Relaxed structures from a DFT study of interstitial H in amorphous In2O3

They can include metastable forms and reference structures, such as a clean host or a free molecule. Learned potentials proposed many of the starting structures, and made any amorphous part.

A periodic cell (HIn72O108, charge -1), relaxed in HSE06:
181
Lattice="13.4625 0 0 0 13.4625 0 0 0 13.4625" pbc="T T T"
In 5.377 3.221 0.009
O 3.99 8.334 0.01
O 11.69 6.825 0.222
O 7.239 7.026 0.213
In 0.658 2.903 0.281
O 12.397 9.501 0.303
O 9.497 4.655 0.491
O 3.105 11.269 0.456
In 7.065 13.427 0.622
O 1.058 7.106 0.696
In 4.923 10.328 0.699
In 12.436 0.087 0.83
O 5.433 1.205 0.85
In 5.299 6.701 0.798
In 8.336 10.648 0.878
O 10.945 1.648 1.021
O 12.615 4.145 0.997
O 0.279 11.9 1.097
O 8.277 1.603 1.202
In 10.773 8.362 1.247
O 6.608 4.133 1.427
O 2.442 3.341 1.522
O 2.995 0.307 1.594
In 8.136 5.803 1.606
O 3.418 6.232 1.629
O 5.813 12.002 1.749
In 12.911 6.043 1.792
In 2.621 8.21 1.865
O 0.083 1.683 1.963
O 8.455 12.392 1.988
In 2.121 11.863 2.248
In 12.892 10.145 2.34
In 9.74 0.463 2.404
O 9.588 7.159 2.51
O 4.591 9.188 2.531
O 1.499 9.85 2.477
In 11.806 2.884 2.556
In 7.824 2.929 2.71
O 10.691 9.996 2.69
In 4.769 0.186 2.768
O 6.253 6.476 2.761
O 12.657 7.968 2.838
O 7.767 9.793 2.827
In 1.985 1.733 2.888
O 11.533 13.006 2.897
In 2.773 4.797 2.972
O 0.908 5.693 3.256
O 9.794 2.235 3.534
In 6.318 8.384 3.519
O 8.335 4.843 3.565
O 11.863 4.801 3.55
O 1.332 13.309 3.641
In 7.131 11.67 3.684
O 3.633 11.758 3.747
O 6.467 0.188 3.897
O 6.303 2.948 4.05
O 2.571 7.968 4.09
In 9.513 8.633 4.074
O 3.616 1.267 4.294
O 12.902 11.14 4.335
O 1.869 3.351 4.372
In 6.291 5.007 4.417
In 10.101 5.453 4.396
In 0.525 7.645 4.385
In 10.773 11.498 4.386
In 12.979 0.045 4.515
O 12.473 2.143 4.514
O 4.168 5.025 4.491
In 3.824 9.759 4.572
O 8.872 12.336 4.697
In 0.119 4.413 4.841
O 7.765 7.959 4.977
O 5.889 10.612 5.151
In 2.796 12.965 5.216
O 10.629 7.166 5.297
O 5.031 8.034 5.277
In 6.593 1.528 5.495
O 10.243 9.902 5.588
In 10.691 1.961 5.677
In 3.426 6.634 5.673
O 1.151 6.215 5.806
O 11.327 13.211 5.804
In 3.246 2.985 5.914
O 10.27 4.073 6.037
O 13.243 8.681 6.124
O 2.458 10.302 6.114
In 0.365 10.728 6.221
O 0.937 12.798 6.246
O 8.628 1.665 6.254
O 6.863 4.508 6.434
In 6.737 8.857 6.519
O 5.006 2.243 6.744
O 13.058 4.089 6.741
In 8.642 12.83 6.684
In 11.165 8.511 6.792
O 6.634 13.383 6.903
O 3.878 12.842 6.991
O 1.91 1.922 7.133
O 3.782 4.82 7.119
In 5.672 11.521 7.173
In 8.591 3.777 7.294
O 7.685 10.721 7.392
O 2.954 7.514 7.503
In 11.477 5.025 7.649
In 0.712 7.236 7.624
O 11.565 1.742 7.7
O 5.026 9.631 7.783
In 5.502 3.947 8.028
O 12.697 11.103 7.989
In 11.786 13.065 7.987
In 0.136 2.565 8.089
O 12.095 6.994 8.083
In 2.961 9.628 8.094
In 1.989 13.387 8.056
O 7.023 7.749 8.213
O 9.849 12.366 8.219
In 5.126 0.682 8.309
O 9.553 5.458 8.254
O 10.103 8.784 8.592
O 0.141 0.377 8.909
O 1.163 5.618 8.896
In 3.159 5.901 8.899
O 1.161 8.867 8.858
O 8.966 2.7 9.016
In 9.06 10.536 9.035
O 2.135 11.456 9.056
O 5.974 2.235 9.263
O 12.224 3.923 9.3
O 5.455 12.231 9.263
O 6.898 4.823 9.372
In 8.196 6.507 9.36
O 3.372 0.712 9.513
In 5.771 8.679 9.623
In 10.816 2.495 9.843
In 0.207 10.411 9.778
O 4.095 4.266 9.865
O 1.072 2.767 10.032
In 11.235 7.623 9.951
H 8.008 12.87 10.129
O 4.321 7.078 10.184
O 4.086 9.835 10.377
O 7.407 9.879 10.439
In 3.677 12.008 10.429
O 11.323 0.603 10.469
In 3.064 2.553 10.502
In 7.532 2.712 10.47
In 0.314 4.783 10.565
O 10.034 11.164 10.79
O 6.819 7.195 10.9
O 12.287 9.087 10.95
In 13.418 0.365 10.953
In 5.608 5.418 11.02
In 6.792 11.826 11.014
O 9.568 6.94 11.079
O 12.387 6.254 11.188
O 13.171 11.736 11.339
O 1.763 6.809 11.549
In 3.111 8.387 11.491
In 9.717 13.098 11.537
O 10.61 3.585 11.657
O 8.663 1.467 11.781
O 2.245 12.921 11.772
O 6.656 3.788 11.947
O 1.38 9.518 11.866
O 5.067 12.379 12.07
In 7.898 8.396 12.19
In 11.389 10.603 12.249
O 3.856 2.188 12.349
O 1.35 4.199 12.318
In 10.693 5.519 12.376
In 13.445 7.888 12.428
O 8.025 12.232 12.741
O 0.053 1.157 12.787
In 1.291 11.332 12.785
O 4.526 5.259 12.87
In 3.756 0.233 13.103
In 9.567 2.681 13.236
In 2.441 5.704 13.185
O 10.976 12.471 13.176
O 9.539 9.324 13.258
O 6.709 9.824 13.297

A periodic cell (HIn72O108, charge -1), relaxed in r2SCAN:
181
Lattice="13.4625 0 0 0 13.4625 0 0 0 13.4625" pbc="T T T"
In 5.365 3.222 0.038
In 0.678 2.912 0.247
O 7.307 6.984 0.191
O 11.719 6.873 0.287
O 12.428 9.524 0.333
O 3.101 11.352 0.43
In 4.917 10.353 0.631
In 7.067 13.41 0.572
O 9.601 4.508 0.72
O 1.083 7.115 0.719
In 12.385 0.103 0.841
O 5.428 1.191 0.842
O 12.552 4.243 0.775
In 5.339 6.764 0.767
In 8.328 10.62 0.858
O 10.891 1.629 1.046
O 0.266 11.945 1.124
O 8.233 1.557 1.284
In 10.774 8.393 1.294
O 6.634 4.121 1.44
O 2.454 3.403 1.49
O 2.976 0.363 1.601
In 8.156 5.778 1.622
O 3.462 6.27 1.64
O 5.808 11.999 1.734
In 12.941 6.088 1.84
In 2.641 8.237 1.872
O 0.054 1.808 1.961
O 8.447 12.363 1.962
In 2.125 11.912 2.252
In 12.913 10.181 2.364
In 9.694 0.429 2.509
In 11.722 2.922 2.51
O 4.595 9.216 2.508
O 1.532 9.893 2.487
O 9.624 7.134 2.564
O 6.266 6.488 2.743
O 10.702 10.021 2.728
In 4.783 0.218 2.762
In 7.811 2.931 2.765
O 7.809 9.776 2.847
In 1.98 1.785 2.884
O 12.676 8.009 2.872
O 11.551 13.034 2.923
In 2.811 4.83 2.975
O 0.922 5.69 3.272
O 11.863 4.825 3.465
In 6.325 8.398 3.512
O 9.79 2.25 3.575
O 8.327 4.852 3.611
O 1.324 13.368 3.64
In 7.134 11.68 3.654
O 3.651 11.804 3.742
O 6.505 0.223 3.876
O 6.253 2.988 4.076
O 2.575 7.98 4.098
In 9.521 8.658 4.114
O 3.643 1.308 4.299
O 1.884 3.371 4.362
In 10.109 5.52 4.376
In 0.525 7.661 4.43
O 12.929 11.161 4.357
In 10.801 11.512 4.418
O 12.481 2.212 4.511
O 4.178 5.016 4.523
In 6.311 5.064 4.459
In 12.983 0.094 4.554
In 3.825 9.783 4.559
O 8.902 12.419 4.633
In 0.101 4.378 4.827
O 7.779 7.897 4.982
O 5.897 10.61 5.111
In 2.801 13.007 5.215
O 10.714 7.2 5.32
O 5.041 8.029 5.266
In 6.583 1.552 5.502
O 10.223 9.943 5.64
In 10.694 2.007 5.688
In 3.427 6.645 5.687
O 1.153 6.207 5.824
O 11.318 13.24 5.835
In 3.28 3.023 5.898
O 10.276 4.124 6.024
O 2.475 10.331 6.123
O 13.266 8.703 6.175
In 0.38 10.756 6.25
O 0.929 12.833 6.246
O 8.624 1.696 6.262
O 6.864 4.534 6.47
In 6.744 8.832 6.518
O 13.057 4.096 6.743
In 8.663 12.861 6.655
O 5.014 2.253 6.778
In 11.191 8.555 6.849
O 6.641 13.386 6.893
O 3.887 12.854 6.991
O 1.931 1.952 7.13
O 3.797 4.842 7.129
In 5.677 11.519 7.147
In 8.6 3.787 7.317
O 7.69 10.71 7.345
O 2.948 7.536 7.512
O 11.548 1.779 7.714
In 11.485 5.053 7.653
In 0.715 7.24 7.653
O 5.033 9.627 7.76
O 12.655 11.081 7.999
In 0.143 2.579 8.096
In 5.507 3.952 8.062
In 2.965 9.641 8.122
In 11.757 13.081 8.051
In 1.997 13.41 8.051
O 12.109 7.007 8.152
O 6.967 7.689 8.199
O 9.818 12.376 8.229
In 5.138 0.682 8.321
O 9.568 5.435 8.311
O 10.08 8.757 8.605
O 0.136 0.383 8.883
O 1.165 5.557 8.861
In 3.159 5.903 8.899
O 1.185 8.838 8.94
O 8.954 2.639 9.022
In 9.049 10.518 9.015
O 2.095 11.47 9.045
O 5.929 2.234 9.333
O 12.235 3.94 9.324
O 5.447 12.216 9.255
O 6.927 4.797 9.408
In 8.192 6.53 9.383
O 3.372 0.701 9.529
In 5.75 8.672 9.621
In 10.828 2.493 9.83
In 0.176 10.397 9.796
O 4.094 4.272 9.888
In 11.184 7.563 10.028
O 1.042 2.696 10.076
H 8.018 12.864 10.105
O 4.279 7.085 10.191
O 4.043 9.846 10.332
O 11.327 0.569 10.424
O 7.402 9.87 10.403
In 3.649 12.017 10.424
In 3.063 2.553 10.523
In 7.532 2.725 10.491
In 0.349 4.79 10.573
O 10.047 11.144 10.764
In 0.011 0.394 10.943
O 6.736 7.207 10.918
In 5.615 5.413 11.045
O 9.447 7.087 11.048
O 12.276 9.05 10.978
In 6.785 11.816 10.976
O 12.367 6.173 11.283
O 13.141 11.747 11.344
O 1.717 6.783 11.549
In 3.07 8.383 11.458
In 9.709 13.078 11.51
O 10.543 3.472 11.709
O 8.53 1.378 11.841
O 2.194 12.959 11.753
O 1.367 9.528 11.888
O 6.696 3.796 12.006
In 7.976 8.351 12.143
O 5.054 12.323 12.084
O 1.442 4.163 12.28
In 11.363 10.584 12.267
O 3.853 2.178 12.369
In 13.436 7.897 12.462
In 11.1 5.164 12.744
O 8.016 12.167 12.713
O 0.011 1.166 12.801
In 1.248 11.354 12.795
O 4.54 5.265 12.89
In 3.743 0.209 13.109
In 2.46 5.704 13.205
O 10.939 12.465 13.184
In 9.426 2.606 13.277
O 9.59 9.337 13.262
O 6.716 9.74 13.301
O 3.98 8.363 13.439

A periodic cell (HIn72O108, charge -1), relaxed in HSE06:
181
Lattice="13.4625 0 0 0 13.4625 0 0 0 13.4625" pbc="T T T"
In 5.379 3.219 0.011
O 3.985 8.339 0.001
O 7.283 7.005 0.2
In 0.659 2.911 0.266
O 11.732 6.865 0.319
O 12.399 9.516 0.333
O 3.115 11.319 0.451
In 7.049 13.407 0.616
O 9.576 4.516 0.661
O 1.081 7.118 0.735
In 4.916 10.327 0.677
In 12.405 0.093 0.842
O 5.425 1.2 0.845
O 12.554 4.239 0.849
In 5.328 6.725 0.773
In 8.294 10.63 0.86
O 10.917 1.628 1.06
O 0.274 11.93 1.109
O 8.252 1.558 1.246
In 10.746 8.399 1.261
O 6.641 4.123 1.411
O 2.424 3.377 1.522
O 2.982 0.341 1.598
In 8.165 5.791 1.598
O 3.449 6.247 1.638
O 5.801 11.998 1.744
In 12.952 6.102 1.873
In 2.641 8.223 1.881
O 0.056 1.783 1.962
O 8.446 12.367 1.979
In 2.118 11.894 2.251
In 12.907 10.152 2.366
In 9.711 0.43 2.473
O 9.606 7.156 2.525
O 4.592 9.203 2.529
O 1.52 9.878 2.464
In 11.748 2.894 2.554
In 7.84 2.942 2.719
O 6.269 6.478 2.745
O 10.709 9.994 2.727
In 4.768 0.2 2.767
O 7.767 9.788 2.828
In 1.974 1.764 2.89
O 12.696 8.001 2.908
O 11.538 13.013 2.918
In 2.8 4.813 2.979
O 0.929 5.683 3.29
O 11.875 4.8 3.506
In 6.321 8.383 3.513
O 9.783 2.231 3.557
O 8.344 4.856 3.58
O 1.314 13.35 3.636
In 7.134 11.672 3.677
O 3.624 11.785 3.751
O 6.471 0.193 3.893
O 6.307 2.961 4.048
O 2.577 7.986 4.102
In 9.522 8.633 4.096
O 3.618 1.287 4.288
O 1.882 3.365 4.38
In 6.308 5.022 4.421
In 10.115 5.465 4.397
In 0.543 7.676 4.449
O 12.917 11.15 4.358
In 10.79 11.496 4.415
In 12.975 0.065 4.545
O 12.464 2.168 4.521
O 4.186 5.048 4.496
In 3.829 9.784 4.575
O 8.889 12.371 4.673
In 0.122 4.401 4.857
O 7.769 7.958 4.981
O 5.885 10.628 5.141
In 2.791 12.997 5.215
O 10.664 7.168 5.308
O 5.036 8.049 5.27
In 6.605 1.54 5.492
O 10.243 9.906 5.607
In 10.694 1.973 5.706
In 3.436 6.651 5.677
O 1.145 6.222 5.832
O 11.327 13.222 5.831
In 3.254 2.99 5.918
O 10.281 4.088 6.037
O 2.454 10.309 6.12
O 13.247 8.704 6.18
O 0.939 12.823 6.247
O 8.63 1.681 6.274
In 0.367 10.755 6.25
O 6.872 4.513 6.436
In 6.733 8.864 6.517
O 5.014 2.251 6.74
In 8.643 12.828 6.677
O 13.05 4.1 6.756
In 11.17 8.513 6.823
O 6.636 13.388 6.892
O 3.874 12.858 6.988
O 1.911 1.936 7.135
O 3.791 4.827 7.111
In 5.669 11.531 7.166
In 8.601 3.799 7.308
O 7.684 10.727 7.37
O 2.947 7.529 7.496
O 11.571 1.759 7.719
In 11.473 5.039 7.676
In 0.704 7.253 7.655
O 5.018 9.647 7.776
In 5.512 3.955 8.024
O 12.705 11.133 8.017
In 11.768 13.086 8.045
In 0.145 2.586 8.107
In 2.959 9.641 8.105
In 1.986 13.401 8.061
O 9.543 5.484 8.248
O 12.097 6.994 8.152
O 6.975 7.742 8.202
O 9.834 12.368 8.223
In 5.127 0.688 8.301
O 10.142 8.817 8.593
O 0.151 0.408 8.931
O 1.168 5.624 8.892
In 3.163 5.899 8.874
O 1.182 8.863 8.906
O 8.994 2.733 9.044
In 9.055 10.524 9.028
O 2.121 11.47 9.054
O 5.983 2.238 9.251
O 12.224 3.936 9.327
O 5.447 12.24 9.255
O 6.901 4.827 9.375
In 8.169 6.54 9.361
O 3.377 0.72 9.515
In 5.743 8.685 9.626
In 0.188 10.396 9.794
In 10.841 2.486 9.863
O 4.103 4.269 9.857
O 1.096 2.813 10.03
In 11.184 7.59 10.025
H 8.014 12.86 10.119
O 4.261 7.086 10.174
O 11.318 0.557 10.424
O 4.059 9.846 10.368
O 7.39 9.89 10.407
In 3.664 12.019 10.424
In 3.077 2.558 10.503
In 7.529 2.728 10.462
In 0.341 4.814 10.569
O 10.036 11.147 10.786
O 6.713 7.212 10.914
In 13.418 0.335 10.972
In 5.593 5.421 11.019
O 9.41 7.163 10.978
O 12.289 9.053 10.984
In 6.779 11.824 10.995
O 12.355 6.186 11.296
O 13.161 11.716 11.354
In 3.088 8.384 11.478
In 9.7 13.076 11.514
O 1.725 6.808 11.578
O 8.609 1.432 11.777
O 10.684 3.438 11.759
O 2.218 12.934 11.769
O 6.655 3.787 11.95
O 1.379 9.519 11.905
In 7.945 8.362 12.135
O 5.055 12.383 12.059
O 1.358 4.212 12.332
In 11.369 10.591 12.264
O 3.847 2.19 12.357
In 13.445 7.902 12.472
O 8.003 12.214 12.731
O 0.023 1.164 12.796
In 11.171 5.136 12.796
In 1.284 11.338 12.802
O 4.528 5.26 12.878
In 3.744 0.228 13.105
In 2.451 5.715 13.208
O 10.968 12.482 13.159
In 9.485 2.594 13.263
O 9.551 9.351 13.266
O 6.697 9.779 13.28
